Relaxed surfaces of InSb (P63mc)

Miller indices refer to the conventional cell with roughly a = 4.6 Å, c = 7.5 Å. A slab's termination, or an adsorbate's site, needn't be the most stable one. Unless it was free, the lattice is the bulk crystal's, which may come from another functional.

A (10-13) slab (28 In and 28 Sb atoms), relaxed in r2SCAN+rVV10 with the first 24 atoms held:
56
Lattice="9.1934 0 0 2.2983 14.1424 0 0 0 27.7475" pbc="T T F"
In 2.298 7.208 11.435
In 6.895 7.208 11.435
Sb 4.597 12.087 11.693
Sb 9.193 12.087 11.693
In 2.298 13.719 11.79
In 6.895 13.719 11.79
Sb 2.298 4.455 12.048
Sb 6.895 4.455 12.048
In 4.597 3.847 13.567
In 9.193 3.847 13.567
Sb 2.298 8.725 13.825
Sb 6.895 8.725 13.825
In 4.597 10.358 13.922
In 9.193 10.358 13.922
Sb 4.597 1.093 14.181
Sb 9.193 1.093 14.181
In 2.298 0.485 15.699
In 6.895 0.485 15.699
Sb 4.597 5.363 15.958
Sb 9.193 5.363 15.958
In 2.298 6.996 16.055
In 6.895 6.996 16.055
Sb 4.597 11.874 16.313
Sb 9.193 11.874 16.313
Sb 6.918 4.526 7.137
Sb 2.273 4.473 7.171
Sb 2.279 10.873 7.502
Sb 6.914 10.872 7.503
In 3.173 13.453 7.879
In 6.021 13.452 7.883
In 4.582 5.779 8.06
In 9.207 5.84 8.122
In 4.596 10.579 9.175
In 9.194 10.756 9.16
In 6.896 3.038 9.544
Sb 4.616 1.355 9.588
Sb 9.173 1.352 9.588
In 2.296 2.985 9.608
Sb 4.596 7.844 9.962
Sb 9.195 7.941 9.971
In 2.299 11.349 17.936
In 6.894 11.534 17.913
Sb 6.895 1.988 18.038
Sb 2.297 2.174 18.099
In 4.692 3.72 18.286
In 9.096 3.721 18.283
Sb 6.893 8.708 18.341
Sb 2.297 8.448 18.54
In 4.738 7.316 19.431
In 9.049 7.316 19.429
In 4.588 14.038 19.72
In 9.204 13.932 19.755
Sb 2.332 12.557 20.52
Sb 6.864 12.598 20.543
Sb 5.446 4.981 20.766
Sb 8.342 4.98 20.764

A (10-10) slab (8 In and 8 Sb atoms), relaxed in r2SCAN+rVV10:
16
Lattice="4.5967 0 0 0 7.5752 0 0 0 27.6095" pbc="T T F"
Sb 2.298 2.969 6.841
In 2.298 0.401 7.814
In 0 3.598 8.389
Sb 0 6.512 8.51
Sb 0 2.779 11.11
In 0 7.518 11.188
In 2.298 3.723 12.439
Sb 2.298 6.556 12.51
Sb 2.298 2.768 15.1
In 2.298 7.51 15.171
In 0 3.73 16.422
Sb 0 6.567 16.5
Sb 0 2.725 19.1
In 0 7.385 19.22
In 2.298 4.189 19.796
Sb 2.298 6.757 20.768

A (11-20) slab (14 In and 14 Sb atoms), relaxed in r2SCAN+rVV10:
28
Lattice="7.5752 0 0 0 7.9617 0 0 0 28.13" pbc="T T F"
Sb 6.654 2.493 6.907
Sb 2.867 5.468 6.907
In 4.055 3.086 7.733
In 0.267 4.876 7.733
In 7.5 1.395 9.377
In 3.712 6.567 9.377
Sb 2.774 1.293 9.476
Sb 6.561 6.669 9.476
Sb 6.567 2.649 11.748
Sb 2.78 5.313 11.748
In 3.729 2.649 11.776
In 7.516 5.313 11.776
Sb 2.775 1.316 14.065
In 7.52 1.34 14.065
In 3.732 6.621 14.065
Sb 6.563 6.645 14.065
In 3.729 2.649 16.354
Sb 6.567 2.649 16.382
Sb 2.78 5.313 16.382
In 7.516 5.313 16.354
Sb 2.774 1.293 18.654
Sb 6.561 6.669 18.654
In 7.5 1.395 18.753
In 3.712 6.567 18.753
In 4.055 3.086 20.397
In 0.267 4.876 20.397
Sb 6.654 2.493 21.223
Sb 2.867 5.468 21.223

A (21-30) slab (14 In and 14 Sb atoms), relaxed in r2SCAN+rVV10:
28
Lattice="7.5752 0 0 0 12.1617 0 0 0 23.8692" pbc="T T F"
Sb 2.857 9.686 6.927
Sb 6.619 6.748 7.462
In 0.27 9.222 7.837
In 4.026 7.498 8.182
Sb 2.904 1.832 8.298
In 3.565 11.359 9.12
Sb 6.469 11.297 9.16
In 0.342 1.538 9.281
In 7.465 6.132 10.09
Sb 2.743 6.002 10.184
In 3.69 3.318 10.555
Sb 6.542 3.507 10.728
Sb 2.728 10.446 11.678
In 7.448 10.431 11.703
In 3.66 7.811 12.166
Sb 6.516 7.797 12.191
Sb 2.754 2.574 13.141
In 7.478 2.763 13.314
Sb 6.53 0.079 13.685
In 3.677 12.11 13.779
In 4.129 4.543 14.589
Sb 2.681 6.945 14.709
In 7.353 6.884 14.749
Sb 6.692 4.249 15.571
In 0.239 10.745 15.688
In 4.058 9.021 16.032
Sb 2.831 11.495 16.407
Sb 6.645 8.556 16.942
